Relaxed point defects in InNb3O9 (P21)

Each is one defect in a periodic cell, named by the atoms that it adds and removes. Nearby atoms may have rearranged, and its site needn't be the most stable one. Unless it was free, the lattice is the bulk crystal's, which may come from another functional.

One interstitial In atom (In9Nb24O72, charge +3), loosely relaxed in r2SCAN:
105
Lattice="-0.1992 7.496 8.2629 0.1992 7.496 -8.2629 -10.1899 7.496 0.0517" pbc="T T T"
O -3.222 9.591 -7.263
O -0.55 8.563 -6.415
Nb -2.256 9.334 -5.698
Nb -7.33 12.913 -5.745
O -8.029 14.839 -5.594
O -1.46 11.042 -5.355
O -6.57 11.096 -5.271
In -9.958 14.792 -4.588
O -3.704 9.541 -4.351
O -3.686 12.416 -4.316
O -8.732 12.614 -4.276
O -8.811 17.155 -4.296
O -1.169 5.78 -3.852
O -1.227 8.706 -3.878
O -6.27 8.795 -3.849
O -6.221 13.443 -3.84
In -0.05 11.166 -3.634
In 0.041 3.696 -3.541
In -5.146 11.007 -3.5
O -3.442 7.298 -2.894
O -3.427 14.784 -2.873
O -8.548 14.894 -2.847
Nb -7.738 8.957 -2.572
O -1.928 11.027 -2.563
Nb -2.698 5.58 -2.517
Nb -2.55 9.181 -2.456
O -7.061 11.078 -2.507
Nb -2.641 13.082 -2.46
Nb -7.65 13.226 -2.53
Nb -7.722 16.719 -2.397
O -4.307 9.658 -1.739
O -4.295 12.316 -1.736
O -9.444 17.198 -1.698
O -9.39 19.827 -1.739
O -9.305 9.73 -1.604
O -9.272 12.351 -1.637
O -1.693 5.902 -0.978
O -6.737 5.934 -0.913
O -1.69 8.625 -0.911
O -6.783 8.817 -0.94
O -6.744 13.288 -0.902
O -1.644 13.374 -0.935
O -6.785 16.14 -0.917
In -7.775 11.039 -0.444
O -4.472 7.226 -0.198
O -4.497 14.712 -0.192
O -9.525 7.219 -0.148
O -9.543 14.722 -0.141
Nb -0.043 1.37 0.034
Nb -5.118 5.184 0.045
Nb -5.002 8.939 0.039
Nb -0.043 12.665 0.031
Nb -10.144 16.43 0.045
Nb -5.025 16.5 -0.011
Nb -0.197 5.288 0.083
Nb -4.989 12.791 0.094
O -0.56 3.504 0.223
O -5.795 11.04 0.265
O -0.634 10.968 0.266
O -5.737 18.461 0.255
O -3.397 4.875 0.97
O -3.433 9.642 1.025
O -8.511 9.671 1.012
O -3.355 12.319 1.003
O -8.491 12.425 1.021
O -8.531 17.171 1.006
O -8.476 19.916 1.024
O -5.822 5.942 1.809
O -0.785 5.907 1.844
O -0.746 8.557 1.831
O -0.73 13.395 1.819
O -5.879 16.118 1.837
O -5.879 8.63 1.856
O -5.807 13.444 1.852
Nb -2.386 9.336 2.523
Nb -2.459 12.917 2.546
Nb -7.555 16.839 2.513
Nb -2.602 5.41 2.568
O -3.142 7.282 2.618
Nb -7.591 9.283 2.623
Nb -7.549 12.959 2.582
O -3.122 14.753 2.611
O -8.234 14.847 2.665
O -6.792 11.089 2.941
O -1.613 11.034 2.964
In -10.181 14.73 3.63
In -5.036 14.876 3.618
In -5.03 7.469 3.662
O -3.88 9.531 3.921
O -3.853 12.446 3.929
O -8.965 12.565 3.94
O -8.981 17.126 3.986
O -1.397 5.762 4.4
O -1.407 8.676 4.386
O -6.512 8.85 4.436
O -6.486 13.389 4.423
In -5.324 11.022 4.624
O -8.784 14.756 5.407
Nb -2.736 9.194 5.75
O -2.092 11.026 5.704
O -7.203 11.085 5.732
Nb -7.877 12.989 5.84
O -4.509 9.642 6.509
O -4.532 12.297 6.482
O -1.88 8.603 7.311

One interstitial In atom (In9Nb24O72, charge +1), relaxed in r2SCAN:
105
Lattice="-0.1992 7.496 8.2629 0.1992 7.496 -8.2629 -10.1899 7.496 0.0517" pbc="T T T"
O -3.279 9.599 -7.394
O -0.591 8.755 -6.426
Nb -2.419 9.254 -5.809
Nb -7.389 12.922 -5.745
O -7.987 14.762 -5.677
O -1.906 11.074 -5.488
O -6.513 11.063 -5.297
In -9.931 14.91 -4.614
O -3.809 9.528 -4.363
O -8.658 16.864 -4.377
O -8.73 12.495 -4.317
O -3.742 12.64 -4.345
O -1.165 5.865 -3.875
O -6.353 8.749 -3.854
O -1.284 8.772 -3.907
O -6.272 13.345 -3.832
In -0.019 3.615 -3.676
In -5.098 11.133 -3.591
In -0.092 11.176 -3.257
O -3.445 7.308 -2.889
O -3.43 14.874 -2.867
O -8.546 14.787 -2.846
O -7.023 11.072 -2.552
Nb -2.643 5.595 -2.515
Nb -7.643 9.221 -2.451
Nb -2.593 9.175 -2.509
O -2.109 11.077 -2.52
Nb -7.68 13.111 -2.479
Nb -2.653 13.152 -2.483
Nb -7.683 16.703 -2.514
O -4.384 9.656 -1.798
O -9.407 12.341 -1.762
O -4.356 12.359 -1.794
O -9.426 9.701 -1.731
O -9.413 17.17 -1.719
O -9.361 19.902 -1.677
O -6.699 5.938 -0.976
O -1.655 8.657 -0.987
O -1.622 13.402 -0.968
O -6.801 16.066 -0.999
O -1.665 5.93 -0.943
O -6.82 8.687 -0.876
O -6.794 13.332 -0.873
O -4.447 7.221 -0.267
O -4.466 14.69 -0.233
Nb -0.02 5.329 -0.131
O -9.522 7.248 -0.131
Nb -10.131 8.946 -0.06
Nb -4.997 8.924 -0.061
O -9.528 14.724 -0.102
Nb -5.167 5.15 0.023
Nb -5.119 12.646 0.029
Nb -5.104 16.382 -0.047
Nb -0.055 12.723 0.084
Nb -10.157 16.475 0.073
O -0.627 10.986 0.217
O -5.779 18.442 0.196
O -0.552 3.548 0.315
O -5.729 10.956 0.301
O -3.403 4.985 0.867
O -3.415 9.643 0.957
O -3.363 12.38 0.965
O -8.531 17.16 0.993
O -8.495 19.869 1
O -8.599 9.669 1.148
O -8.597 12.367 1.171
O -5.835 5.862 1.793
O -5.756 8.5 1.84
O -0.778 8.587 1.804
O -5.762 13.436 1.82
O -0.734 13.492 1.814
O -5.886 16.088 1.815
O -0.769 5.854 1.853
In -10.025 10.981 2.441
Nb -2.575 5.484 2.451
Nb -7.364 9.265 2.528
Nb -2.486 9.349 2.52
Nb -2.491 12.907 2.508
Nb -7.495 13.048 2.542
Nb -7.544 16.869 2.531
O -3.168 7.374 2.603
O -3.192 14.772 2.583
O -8.225 14.863 2.604
O -6.758 11.062 2.944
O -1.615 11.078 2.879
In -5.022 7.288 3.679
In -10.152 14.853 3.67
In -5.056 14.897 3.663
O -3.863 9.682 3.912
O -3.805 12.485 3.917
O -9.002 17.092 3.923
O -8.837 12.68 3.953
O -1.43 5.859 4.407
O -6.414 8.748 4.405
O -1.426 8.774 4.374
O -6.375 13.347 4.417
In -5.341 11.139 4.671
O -8.736 14.861 5.42
O -7.27 11.067 5.68
O -2.078 11.084 5.696
Nb -2.789 9.247 5.78
Nb -7.919 13.149 5.775
O -4.496 12.309 6.437
O -4.542 9.668 6.478
O -1.881 8.67 7.323

One interstitial In atom (In9Nb24O72, charge +4, atomic moments summing to 0.8 μB), loosely relaxed in r2SCAN:
105
Lattice="-0.1992 7.496 8.2629 0.1992 7.496 -8.2629 -10.1899 7.496 0.0517" pbc="T T T"
O -3.226 9.595 -7.262
O -0.54 8.561 -6.41
Nb -2.246 9.327 -5.707
Nb -7.319 12.868 -5.741
O -8.075 14.796 -5.617
O -1.465 11.043 -5.354
O -6.535 11.096 -5.268
In -10 14.738 -4.586
O -3.687 9.533 -4.35
O -3.687 12.425 -4.306
O -8.741 12.608 -4.283
O -8.769 17.204 -4.323
O -1.202 8.71 -3.876
O -6.267 8.806 -3.854
O -1.182 5.762 -3.842
O -6.229 13.443 -3.849
In -0.045 11.169 -3.645
In 0.033 3.687 -3.538
In -5.131 10.988 -3.48
O -3.436 7.302 -2.883
O -3.418 14.777 -2.854
O -8.548 14.904 -2.881
Nb -7.744 8.948 -2.579
O -1.923 11.026 -2.568
Nb -2.698 5.579 -2.499
Nb -2.534 9.174 -2.467
O -7.055 11.087 -2.508
Nb -2.625 13.073 -2.458
Nb -7.655 13.228 -2.528
Nb -7.727 16.711 -2.402
O -4.303 9.671 -1.746
O -4.29 12.309 -1.719
O -9.44 17.201 -1.708
O -9.383 19.829 -1.748
O -9.306 9.729 -1.611
O -9.275 12.362 -1.637
O -1.691 5.907 -0.962
O -6.778 8.818 -0.952
O -6.734 5.937 -0.927
O -1.694 8.631 -0.908
O -6.737 13.301 -0.913
O -1.64 13.374 -0.929
O -6.779 16.143 -0.929
In -7.772 11.04 -0.443
O -9.521 7.22 -0.153
O -4.473 7.236 -0.194
O -4.503 14.71 -0.16
O -9.545 14.729 -0.142
Nb -0.043 1.371 0.031
Nb -5 8.952 0.013
Nb -0.041 12.675 0.036
Nb -10.152 16.436 0.047
Nb -5.03 16.511 0.001
Nb -5.124 5.194 0.054
Nb -0.19 5.287 0.086
Nb -4.978 12.792 0.078
O -0.557 3.506 0.226
O -5.815 11.043 0.323
O -0.628 10.977 0.261
O -5.739 18.465 0.264
O -3.401 4.878 0.97
O -3.448 9.649 1.027
O -8.501 9.666 1.005
O -3.358 12.316 1.006
O -8.481 12.436 1.017
O -8.529 17.177 1.005
O -8.467 19.909 1.023
O -5.837 5.96 1.807
O -0.756 8.57 1.825
O -0.732 13.388 1.831
O -5.895 16.112 1.835
O -0.78 5.915 1.858
O -5.889 8.649 1.858
O -5.817 13.432 1.869
Nb -2.404 9.339 2.522
Nb -7.551 16.872 2.512
Nb -2.603 5.404 2.568
O -3.141 7.279 2.631
Nb -7.631 9.144 2.599
Nb -2.474 12.903 2.553
Nb -7.587 13.079 2.557
O -3.116 14.749 2.618
O -8.281 14.887 2.643
O -6.766 11.083 2.928
O -1.623 11.031 2.965
In -10.223 14.747 3.623
In -5.028 14.872 3.626
In -5.017 7.463 3.691
O -3.878 9.528 3.935
O -3.856 12.445 3.946
O -8.931 12.528 3.909
O -8.973 17.133 3.983
O -1.383 5.758 4.408
O -1.409 8.693 4.388
O -6.513 8.86 4.408
O -6.492 13.379 4.395
In -5.291 11.009 4.679
O -8.782 14.747 5.376
O -2.095 11.027 5.719
O -7.19 11.081 5.707
Nb -2.731 9.191 5.761
Nb -7.874 12.973 5.832
O -4.511 9.641 6.514
O -4.531 12.3 6.497
O -1.883 8.597 7.323

One interstitial In atom (In9Nb24O72, charge +2, atomic moments summing to 0.9 μB), loosely relaxed in r2SCAN:
105
Lattice="-0.1992 7.496 8.2629 0.1992 7.496 -8.2629 -10.1899 7.496 0.0517" pbc="T T T"
O -3.235 9.641 -7.329
O -0.54 8.764 -6.465
Nb -2.35 9.272 -5.763
Nb -7.387 12.93 -5.737
O -8.006 14.805 -5.634
O -6.543 11.074 -5.307
O -1.429 11.067 -5.271
In -9.949 14.902 -4.627
O -3.732 9.628 -4.385
O -8.857 17.131 -4.424
O -8.749 12.515 -4.328
O -3.677 12.555 -4.34
O -1.19 5.854 -3.873
O -6.334 8.758 -3.87
O -1.245 8.755 -3.882
O -6.262 13.348 -3.835
In -0.031 3.606 -3.678
In -5.117 11.116 -3.579
In -0.078 11.147 -3.23
O -3.458 7.33 -2.913
O -8.542 14.831 -2.89
O -3.435 14.841 -2.886
O -7.052 11.07 -2.564
Nb -2.661 5.595 -2.525
Nb -7.663 9.203 -2.473
Nb -2.579 9.151 -2.496
O -2.051 11.065 -2.52
Nb -7.701 13.109 -2.495
Nb -2.649 13.131 -2.455
Nb -7.702 16.684 -2.478
O -9.436 9.691 -1.758
O -4.379 9.671 -1.833
O -4.346 12.348 -1.79
O -9.435 12.375 -1.793
O -9.455 17.186 -1.754
O -9.386 19.9 -1.667
O -1.667 8.66 -0.955
O -6.79 16.132 -0.983
O -6.721 5.902 -0.945
O -1.717 5.947 -0.926
O -6.796 8.665 -0.924
O -6.801 13.359 -0.904
O -1.646 13.403 -0.927
O -4.43 7.208 -0.253
Nb -0.055 5.388 -0.164
O -9.516 7.237 -0.169
O -4.48 14.71 -0.211
Nb -10.154 8.925 -0.081
Nb -4.992 8.924 -0.101
O -9.506 14.745 -0.124
Nb -5.15 12.65 0.01
Nb -5.065 16.415 -0.005
Nb -5.116 5.167 0.059
Nb -0.066 12.743 0.104
Nb -10.174 16.501 0.098
O -0.624 10.995 0.216
O -5.745 18.468 0.227
O -0.547 3.562 0.264
O -5.725 10.949 0.269
O -3.386 4.888 0.996
O -3.431 9.637 0.957
O -3.407 12.414 0.989
O -8.524 17.159 0.992
O -8.498 19.896 1.009
O -8.543 9.644 1.078
O -8.573 12.392 1.124
O -5.828 5.9 1.819
O -0.737 5.89 1.85
O -5.774 8.525 1.802
O -0.78 8.597 1.817
O -5.82 13.43 1.808
O -0.746 13.506 1.833
O -5.873 16.086 1.833
In -9.856 10.982 2.272
Nb -2.501 5.457 2.523
Nb -7.359 9.251 2.511
Nb -2.489 9.339 2.506
Nb -2.509 12.91 2.517
Nb -7.509 13.019 2.55
Nb -7.547 16.858 2.535
O -3.126 7.324 2.61
O -8.244 14.816 2.65
O -3.14 14.829 2.593
O -6.746 11.047 2.931
O -1.658 11.083 2.882
In -5.063 14.884 3.643
In -5.016 7.288 3.662
In -10.171 14.844 3.689
O -3.908 9.622 3.902
O -9.042 12.406 3.902
O -3.878 12.529 3.907
O -9.012 17.089 3.913
O -6.522 8.744 4.374
O -1.432 8.784 4.367
O -6.495 13.331 4.4
O -1.387 5.836 4.459
In -5.347 11.106 4.683
O -8.721 14.804 5.385
O -7.264 11.057 5.691
O -2.115 11.083 5.674
Nb -2.802 9.237 5.768
Nb -7.92 13.095 5.825
O -4.549 9.672 6.472
O -4.517 12.323 6.453
O -1.899 8.65 7.308

O in place of one Nb atom (In8Nb23O73, charge +1, atomic moments summing to 1.7 μB), loosely relaxed in r2SCAN:
104
Lattice="-0.1992 7.496 8.2629 0.1992 7.496 -8.2629 -10.1899 7.496 0.0517" pbc="T T T"
O -3.197 9.583 -7.241
O -0.534 8.242 -6.289
Nb -7.362 12.971 -5.779
Nb -2.166 9.275 -5.738
O -8.014 14.841 -5.584
O -1.434 10.994 -5.325
O -6.625 11.122 -5.339
O -3.683 9.486 -4.383
In -9.91 14.759 -4.447
O -3.665 12.391 -4.341
O -8.765 12.647 -4.279
O -8.839 17.172 -4.268
O -1.194 5.734 -3.915
O -6.201 13.468 -3.856
O -1.244 8.681 -3.832
O -6.321 8.936 -3.778
In -5.103 10.975 -3.634
In -0.022 11.205 -3.59
O -3.427 7.266 -2.87
O -3.42 14.8 -2.892
O -8.49 14.841 -2.792
O -1.927 11.018 -2.554
O -6.941 11.178 -2.602
Nb -2.654 5.557 -2.491
Nb -7.746 9.321 -2.507
Nb -7.547 13.148 -2.515
Nb -2.703 13.071 -2.489
Nb -2.563 9.178 -2.441
Nb -7.691 16.777 -2.426
O -9.356 10.676 -2.024
O -4.342 9.638 -1.781
O -4.347 12.314 -1.782
O -9.459 17.185 -1.703
O -9.413 19.945 -1.708
O -9.146 12.035 -1.557
O -1.548 5.793 -1.042
O -6.876 8.779 -0.971
O -1.708 13.333 -0.957
O -6.768 5.951 -0.884
O -1.702 8.568 -0.915
O -6.729 13.488 -0.903
O -6.763 16.237 -0.906
O -0.061 1.058 -0.728
O -4.509 7.246 -0.226
O -9.719 7.477 -0.234
O -9.523 14.65 -0.227
O -4.431 14.728 -0.196
Nb -5.13 5.186 0.024
Nb -5.132 8.94 0.003
Nb -0.156 12.598 0.017
Nb -5.159 12.685 0.045
Nb -10.126 16.323 -0.012
Nb -5.01 16.429 0.026
Nb -0.103 5.055 0.177
O -0.695 10.919 0.23
O -5.764 10.993 0.25
O -5.72 18.482 0.269
O -0.797 3.47 0.356
O -3.419 12.353 0.943
O -3.4 4.908 0.966
O -3.474 9.589 0.971
O -8.514 9.79 1.029
O -8.575 17.176 0.979
O -8.571 20.035 0.995
O -8.494 12.454 1.104
O -0.838 13.436 1.744
O -5.843 5.952 1.799
O -0.77 8.526 1.786
O -5.908 8.639 1.832
O -5.807 13.458 1.825
O -0.774 5.89 1.87
O -5.871 16.131 1.876
Nb -2.44 9.249 2.441
Nb -2.553 5.391 2.542
Nb -7.696 9.35 2.488
Nb -2.62 12.935 2.501
Nb -7.604 16.831 2.489
O -3.17 7.258 2.613
Nb -7.503 12.92 2.569
O -3.205 14.772 2.617
O -8.204 14.875 2.674
O -1.725 11.03 2.779
O -6.772 11.126 3.006
In -5.069 7.525 3.631
In -10.127 14.742 3.667
In -5.064 14.978 3.694
O -3.845 9.516 3.925
O -3.885 12.407 3.919
O -9.028 17.124 3.89
O -8.979 12.678 3.993
In -0.295 11.186 4.298
O -1.414 5.77 4.406
O -1.369 8.71 4.352
O -6.449 8.908 4.52
O -6.486 13.52 4.469
In -5.343 10.976 4.689
O -8.779 14.987 5.5
O -2.125 11.002 5.63
Nb -2.701 9.187 5.747
O -7.272 11.172 5.75
Nb -7.904 13.188 5.819
O -4.425 9.634 6.543
O -4.522 12.293 6.479
O -1.685 8.424 7.261

O in place of one Nb atom (In8Nb23O73, charge +3, atomic moments summing to 1.8 μB), loosely relaxed in r2SCAN:
104
Lattice="-0.1992 7.496 8.2629 0.1992 7.496 -8.2629 -10.1899 7.496 0.0517" pbc="T T T"
O -3.38 9.748 -7.25
O -0.616 8.652 -6.464
Nb -2.279 9.383 -5.805
Nb -7.408 12.995 -5.744
O -8.059 14.825 -5.623
O -6.489 11.109 -5.424
O -1.488 11.099 -5.33
In -10.003 14.886 -4.658
O -8.743 12.427 -4.389
O -3.68 12.562 -4.359
O -3.725 9.571 -4.341
O -8.779 17 -4.282
O -1.132 5.874 -3.878
O -6.334 8.826 -3.87
O -1.227 8.834 -3.867
O -6.273 13.353 -3.934
O -6.361 16.264 -3.78
In -0.062 3.55 -3.667
In -5.119 11.091 -3.685
In -0.138 10.765 -3.597
O -8.606 14.644 -2.89
O -3.412 14.843 -2.856
O -3.344 7.33 -2.828
O -7.002 10.995 -2.59
O -2.008 11.083 -2.565
Nb -7.779 8.9 -2.497
Nb -7.683 12.784 -2.502
Nb -2.592 13.084 -2.483
Nb -2.474 5.59 -2.448
Nb -2.647 9.184 -2.408
Nb -7.802 16.269 -2.429
O -9.495 19.746 -1.979
O -4.331 4.947 -1.76
O -4.315 12.32 -1.82
O -9.396 17.163 -1.763
O -4.391 9.676 -1.724
O -9.395 9.786 -1.712
O -9.372 12.366 -1.687
O -6.944 19.058 -1.068
O -6.725 13.385 -1.017
O -1.589 13.457 -0.993
O -1.597 5.927 -0.9
O -6.776 8.43 -0.939
O -1.682 8.734 -0.916
O -6.783 16.092 -0.871
O -9.553 7.329 -0.224
O -4.357 7.31 -0.196
O -4.368 14.664 -0.246
Nb -5.124 12.703 -0.072
O -9.516 14.811 -0.134
O -6.036 18.668 -0.135
Nb -10.107 9.073 -0.011
Nb -5.232 9.126 0.021
Nb -5.035 16.318 -0.011
Nb -4.741 5.543 0.102
O -0.522 11.12 0.114
Nb -10.142 16.511 0.081
O -5.836 10.964 0.239
Nb -10.063 12.733 0.193
Nb -0.041 12.879 0.156
O -0.608 3.565 0.273
O -8.43 20.035 0.893
O -3.284 4.872 1.004
O -3.523 9.653 0.974
O -3.447 12.4 0.968
O -8.516 17.224 1.002
O -8.514 9.665 1.069
O -8.536 12.383 1.284
O -5.875 5.901 1.626
O -5.879 13.456 1.615
O -0.835 8.707 1.792
O -0.752 13.483 1.833
O -5.88 16.107 1.792
O -0.718 6.04 1.861
O -5.885 8.582 1.87
Nb -2.561 9.412 2.522
Nb -2.58 12.961 2.519
Nb -7.54 16.899 2.537
Nb -2.418 5.528 2.631
O -3.181 7.352 2.625
Nb -7.53 9.393 2.599
O -3.147 14.858 2.602
Nb -7.365 13.123 2.68
O -8.24 14.843 2.653
O -1.695 11.125 2.866
O -6.764 11.102 3.089
In -10.211 15.009 3.567
In -5.052 7.404 3.748
In -4.97 15.006 3.795
O -3.965 9.663 3.93
O -3.803 12.548 3.924
O -9.004 17.133 3.874
O -9.013 12.418 4.192
O -6.285 13.386 4.29
O -1.41 5.927 4.38
O -1.46 8.879 4.366
In -5.307 11.275 4.706
O -8.986 14.965 5.295
O -8.726 12.76 5.516
O -2.143 11.099 5.694
Nb -2.812 9.206 5.818
O -7.061 10.886 6.014
O -4.534 9.691 6.568
O -1.899 8.742 7.35

O in place of one Nb atom (In8Nb23O73, charge -1), loosely relaxed in r2SCAN:
104
Lattice="-0.1992 7.496 8.2629 0.1992 7.496 -8.2629 -10.1899 7.496 0.0517" pbc="T T T"
O -3.294 9.628 -7.281
O -0.599 8.631 -6.478
Nb -2.261 9.346 -5.794
Nb -7.405 12.964 -5.717
O -8.065 14.787 -5.68
O -6.532 11.071 -5.37
O -1.492 11.082 -5.373
In -9.929 14.886 -4.554
O -3.724 9.594 -4.36
O -8.779 12.479 -4.355
O -3.691 12.545 -4.372
O -8.791 16.992 -4.359
O -6.327 8.838 -3.864
O -1.207 8.817 -3.9
O -6.267 13.296 -3.911
O -6.349 16.137 -3.913
O -1.16 5.856 -3.849
In -0.021 10.972 -3.681
In -0.039 3.597 -3.606
In -5.18 11.098 -3.586
O -3.358 7.339 -2.875
O -8.526 14.742 -2.878
O -3.421 14.831 -2.895
O -7.099 11.042 -2.595
O -1.894 11.086 -2.614
Nb -7.775 8.98 -2.503
Nb -2.598 9.222 -2.489
Nb -7.716 12.979 -2.481
Nb -2.658 13.073 -2.479
Nb -7.668 16.632 -2.462
Nb -2.554 5.609 -2.429
O -4.319 4.887 -1.792
O -4.351 9.642 -1.775
O -4.278 12.298 -1.821
O -9.425 17.264 -1.792
O -9.462 9.755 -1.74
O -9.416 12.365 -1.725
O -9.13 19.949 -1.659
O -1.694 8.713 -0.963
O -6.685 13.362 -1.01
O -1.529 13.407 -1.045
O -1.637 5.912 -0.901
O -6.835 8.534 -0.943
O -6.814 16.045 -0.895
O -4.589 7.16 -0.285
O -9.565 7.291 -0.162
O -4.434 14.685 -0.215
O -9.579 14.803 -0.193
Nb -5.104 8.913 -0.027
Nb -10.116 9.052 0.006
Nb -5.101 16.359 -0.003
Nb -10.152 16.514 0.039
Nb -4.991 5.126 0.098
O -0.6 11.093 0.142
Nb -5.203 12.653 0.116
O -5.761 10.898 0.21
Nb -10.056 12.722 0.155
Nb -0.069 12.846 0.209
O -5.789 18.484 0.169
O -0.592 3.534 0.275
O -3.376 4.811 0.997
O -3.476 9.588 0.962
O -8.517 9.658 1.026
O -3.377 12.396 0.978
O -8.525 17.179 0.975
O -8.519 19.867 1.03
O -8.45 12.491 1.076
O -5.88 5.902 1.712
O -5.922 13.344 1.684
O -0.756 6.014 1.812
O -5.864 8.548 1.813
O -0.814 8.677 1.767
O -5.891 16.061 1.837
O -0.755 13.498 1.879
Nb -2.517 9.388 2.531
Nb -7.571 16.871 2.531
Nb -2.45 5.475 2.555
O -3.174 7.321 2.585
Nb -7.492 9.359 2.552
Nb -2.57 12.941 2.553
O -3.154 14.829 2.613
O -8.276 14.857 2.649
O -1.662 11.103 2.888
Nb -7.625 13.02 2.862
O -6.738 11.058 2.97
In -5.047 7.307 3.656
In -10.205 14.883 3.653
In -5.019 14.981 3.705
O -9.099 12.39 3.823
O -3.942 9.659 3.902
O -3.829 12.508 3.92
O -9.033 17.13 3.866
O -6.319 13.41 4.247
O -1.423 5.858 4.341
O -1.462 8.802 4.343
In -5.364 11.27 4.696
O -8.885 14.919 5.328
O -7.106 10.843 5.725
O -2.144 11.078 5.688
Nb -2.823 9.204 5.794
O -8.089 12.895 6.321
O -4.536 9.648 6.541
O -1.89 8.705 7.309
O -7.429 13.371 7.289

O in place of one Nb atom (In8Nb23O73, charge -3), loosely relaxed in r2SCAN:
104
Lattice="-0.1992 7.496 8.2629 0.1992 7.496 -8.2629 -10.1899 7.496 0.0517" pbc="T T T"
O -3.224 9.592 -7.272
O -0.565 8.629 -6.442
Nb -2.219 9.35 -5.764
Nb -7.41 12.984 -5.701
O -8.077 14.806 -5.671
O -6.513 11.084 -5.364
O -1.486 11.101 -5.341
In -9.932 14.886 -4.554
O -3.706 12.542 -4.38
O -3.719 9.599 -4.35
O -8.777 12.501 -4.334
O -8.798 17.045 -4.33
O -6.341 8.84 -3.876
O -1.225 8.78 -3.885
O -6.274 13.292 -3.876
O -6.358 16.105 -3.94
O -1.14 5.837 -3.85
In -0.062 3.635 -3.637
In -5.192 11.103 -3.569
In 0.047 11.12 -3.555
O -3.366 7.339 -2.867
O -8.532 14.737 -2.876
O -3.441 14.844 -2.915
O -7.114 11.038 -2.587
O -1.871 11.083 -2.586
Nb -7.819 8.993 -2.537
Nb -2.579 9.238 -2.479
Nb -7.734 12.987 -2.465
Nb -2.659 13.111 -2.496
Nb -7.633 16.641 -2.46
Nb -2.568 5.618 -2.419
O -4.276 4.838 -1.794
O -4.346 9.625 -1.779
O -4.281 12.288 -1.845
O -9.423 17.178 -1.77
O -9.464 9.79 -1.713
O -9.427 12.363 -1.707
O -9.127 19.83 -1.576
O -6.845 8.525 -0.981
O -1.695 8.684 -0.957
O -6.686 13.36 -1.001
O -1.599 13.406 -1.007
O -1.617 5.912 -0.91
O -6.771 16.036 -0.899
O -4.546 7.157 -0.264
O -9.591 7.298 -0.151
O -4.392 14.657 -0.205
O -9.563 14.773 -0.161
Nb -5.147 8.874 -0.058
Nb -5.272 5.132 -0.025
Nb -10.113 9.047 -0.001
Nb -5.064 16.34 0.026
Nb -10.134 16.485 0.018
O -0.627 11.049 0.135
Nb -5.179 12.645 0.098
Nb -0.035 12.776 0.093
O -5.74 10.901 0.193
Nb -10.077 12.702 0.167
O -0.627 3.527 0.303
O -5.665 18.376 0.308
O -3.479 4.917 0.959
O -3.499 9.583 0.953
O -8.517 9.659 1.032
O -3.374 12.375 0.983
O -8.517 17.173 0.96
O -8.465 12.487 1.084
O -8.526 19.868 1.071
O -5.921 13.335 1.665
O -5.881 5.923 1.774
O -0.797 5.999 1.804
O -5.886 8.565 1.797
O -0.822 8.668 1.765
O -0.738 13.474 1.832
O -5.871 16.044 1.856
Nb -2.54 5.408 2.458
Nb -2.547 9.366 2.509
Nb -2.511 12.947 2.516
Nb -7.57 16.9 2.529
O -3.164 7.331 2.603
Nb -7.506 9.381 2.569
O -3.134 14.828 2.612
O -8.282 14.885 2.616
Nb -7.612 13.069 2.834
O -1.665 11.086 2.873
O -6.737 11.076 2.963
In -0.097 7.348 3.514
In -5.061 7.277 3.608
In -4.994 15.009 3.695
O -9.076 12.446 3.801
O -9.015 17.226 3.827
O -3.949 9.696 3.901
O -3.789 12.53 3.919
O -6.294 13.435 4.221
O -1.472 8.811 4.34
O -1.426 5.831 4.375
In -5.356 11.329 4.671
O -9.01 15.044 5.21
O -7.072 10.817 5.699
O -2.128 11.082 5.691
Nb -2.821 9.226 5.785
O -8.206 13.282 6.51
O -4.523 9.623 6.563
O -1.885 8.7 7.295
O -7.106 12.947 7.301
